Relaxed surfaces of MoN4Si2 (P63/mmc)

Miller indices refer to the conventional cell with roughly a = 2.9 Å, c = 19.9 Å. A slab's termination, or an adsorbate's site, needn't be the most stable one. Unless it was free, the lattice is the bulk crystal's, which may come from another functional.

A (0001) slab (2 Mo, 8 N and 4 Si atoms), relaxed in r2SCAN+rVV10:
14
Lattice="2.8921 0 0 -1.446 2.5046 0 0 0 31.3532" pbc="T T F"
N 1.446 0.835 7.282
Si 0 1.67 7.777
N 0 1.67 9.512
Mo 0 0 10.756
N 0 1.67 11.999
Si 0 1.67 13.734
N 1.446 0.835 14.224
N 0 1.67 17.129
Si 1.446 0.835 17.619
N 1.446 0.835 19.354
Mo 0 0 20.597
N 1.446 0.835 21.841
Si 1.446 0.835 23.576
N 0 1.67 24.071
